Relaxed crystal structures

PtSnO4 (C2/m), relaxed in r2SCAN:
{"group": "I2/m", "cell": {"a": 9.798, "b": 3.168, "c": 10.892, "beta": 90.74}, "sites": [["Sn", "4i", 0.3457, 0, 0.156], ["Pt", "4i", 0.8202, 0, 0.3539], ["O", "4i", 0.1432, 0, 0.2225], ["O", "4i", 0.8094, 0, 0.1683], ["O", "4i", 0.5542, 0, 0.1305], ["O", "4i", 0.8148, 0, 0.5379]]}

PtSnO4 (I4/m), relaxed in r2SCAN:
{"group": "I4/m", "cell": {"a": 18.271, "c": 3.156}, "sites": [["Sn", "8h", 0.4142, 0.0994, 0], ["Pt", "8h", 0.196, 0.2997, 0], ["O", "8h", 0.3029, 0.271, 0], ["O", "8h", 0.303, 0.1306, 0], ["O", "8h", 0.0885, 0.3269, 0], ["O", "8h", 0.5259, 0.094, 0]]}

PtSnO4 (Pnma), relaxed in r2SCAN:
{"group": "Pnma", "cell": {"a": 20.145, "b": 3.163, "c": 4.919}, "sites": [["Sn", "4c", 0.193, 0.25, 1.2424], ["Pt", "4c", 0.0635, 0.75, 1.0805], ["O", "4c", 0.0077, 0.25, 0.209], ["O", "4c", 0.1173, 0.25, 0.9458], ["O", "4c", 0.1346, 0.75, 0.374], ["O", "4c", 0.2452, 0.75, 0.0686]]}

PtO2 (Pnma), relaxed in r2SCAN:
{"group": "Pnma", "cell": {"a": 20.859, "b": 3.127, "c": 4.277}, "sites": [["Pt", "4c", 0.1931, 0.25, 1.0395], ["Pt", "4c", 0.0647, 0.75, 1.0118], ["O", "4c", 0.0201, 0.25, 0.2226], ["O", "4c", 0.1091, 0.25, 0.7993], ["O", "4c", 0.1487, 0.75, 0.2528], ["O", "4c", 0.2743, 0.25, 0.2907]]}

PtHfO4 (Pnma), relaxed in r2SCAN:
{"group": "Pnma", "cell": {"a": 20.028, "b": 3.18, "c": 5.113}, "sites": [["Hf", "4c", 0.1931, 0.25, 0.2537], ["Pt", "4c", 0.063, 0.75, 0.0828], ["O", "4c", 0.0064, 0.25, 0.202], ["O", "4c", 0.1177, 0.25, 0.9581], ["O", "4c", 0.135, 0.75, 0.3716], ["O", "4c", 0.245, 0.75, 0.0716]]}

PtTiO4 (Pnma), relaxed in r2SCAN:
{"group": "Pnma", "cell": {"a": 20.35, "b": 3.051, "c": 4.789}, "sites": [["Ti", "4c", 0.1977, 0.25, 0.0539], ["Pt", "4c", 0.0665, 0.75, 0.0155], ["O", "4c", 0.0186, 0.25, 0.2039], ["O", "4c", 0.1143, 0.25, 0.8321], ["O", "4c", 0.1526, 0.75, 0.2273], ["O", "4c", 0.2375, 0.75, -0.1596]]}

PtSnO4 (Pnma), relaxed in r2SCAN:
{"group": "Pnma", "cell": {"a": 40.197, "b": 3.162, "c": 4.835}, "sites": [["Pt", "4c", 0.031, 0.75, 0.1057], ["Pt", "4c", 0.0929, 0.25, 0.3145], ["Sn", "4c", 0.156, 0.75, 0.524], ["Sn", "4c", 0.2212, 0.25, 0.7194], ["O", "4c", 0.0018, 0.25, 0.2137], ["O", "4c", 0.0601, 0.25, 0.9969], ["O", "4c", 0.0638, 0.75, 0.425], ["O", "4c", 0.1214, 0.75, 0.1965], ["O", "4c", 0.1251, 0.25, 0.6382], ["O", "4c", 0.1859, 0.25, 0.3988], ["O", "4c", 0.1915, 0.75, 0.8476], ["O", "4c", 0.2481, 0.75, 0.5538]]}

PtHfO4 (P2/m), relaxed in r2SCAN:
{"group": "P2/m", "cell": {"a": 15.607, "b": 3.18, "c": 4.943, "beta": 91.5}, "sites": [["Pt", "1a", 0, 0, 0], ["Pt", "2n", 0.1713, 0.5, 0.9894], ["Hf", "2m", 0.3473, 0, 0.9847], ["Hf", "1h", 0.5, 0.5, 0.5], ["O", "2n", 0.0592, 0.5, 0.1839], ["O", "2m", 0.1124, 0, 0.8033], ["O", "2m", 0.2284, 0, 0.178], ["O", "2n", 0.2856, 0.5, 0.7945], ["O", "2m", 0.4403, 0, 0.6921], ["O", "2n", 0.4037, 0.5, 0.2007]]}

PtSnO4 (Pmn21), relaxed in r2SCAN:
{"group": "Pmn2_1", "cell": {"a": 3.164, "b": 30.024, "c": 4.876}, "sites": [["Sn", "2a", 0, 0.4616, 0.43], ["Sn", "2a", 0, 0.2915, 0.0364], ["Sn", "2a", 0, 0.9616, -0.0639], ["Pt", "2a", 0, 0.6238, 0.7393], ["Pt", "2a", 0, 0.7927, 0.3224], ["Pt", "2a", 0, 0.124, 0.6246], ["O", "2a", 0, 0.5786, 0.0504], ["O", "2a", 0, 0.3381, 0.3611], ["O", "2a", 0, 0.7503, 0.6448], ["O", "2a", 0, 0.1686, -0.0663], ["O", "2a", 0, 0.9131, 0.2488], ["O", "2a", 0, 0.0024, 0.6045], ["O", "2a", 0, 0.5024, 0.7617], ["O", "2a", 0, 0.4134, 0.1154], ["O", "2a", 0, 0.6671, 0.4241], ["O", "2a", 0, 0.2457, 0.7068], ["O", "2a", 0, 0.8373, 0.009], ["O", "2a", 0, 0.0786, 0.3144]]}

PtSnO4 (P2/m), relaxed in r2SCAN:
{"group": "P2/m", "cell": {"a": 20.735, "b": 3.164, "c": 4.835, "beta": 105.29}, "sites": [["Sn", "1a", 0, 0, 0], ["Pt", "2n", 0.127, 0.5, 0.9343], ["Pt", "2m", 0.253, 0, 0.8884], ["Sn", "2n", 0.383, 0.5, 0.8661], ["Sn", "1g", 0.5, 0, 0.5], ["O", "2n", 0.0623, 0.5, 0.1824], ["O", "2m", 0.0697, 0, 0.7499], ["O", "2m", 0.1844, 0, 0.1159], ["O", "2n", 0.1955, 0.5, 0.7007], ["O", "2n", 0.3074, 0.5, 0.0833], ["O", "2m", 0.3239, 0, 0.6645], ["O", "2m", 0.4339, 0, 0.1033], ["O", "2n", 0.448, 0.5, 0.6133]]}

PtSnO4 (Pmn21), relaxed in r2SCAN:
{"group": "Pmn2_1", "cell": {"a": 3.183, "b": 9.212, "c": 4.671}, "sites": [["Pt", "2a", 0, 0.1177, 0], ["Sn", "2a", 0, 0.6309, 0.001], ["O", "2a", 0, 0.2617, 0.6793], ["O", "2a", 0, 0.4727, 0.3122], ["O", "2a", 0, 0.7742, 0.6585], ["O", "2a", 0, 0.9938, 0.3519]]}
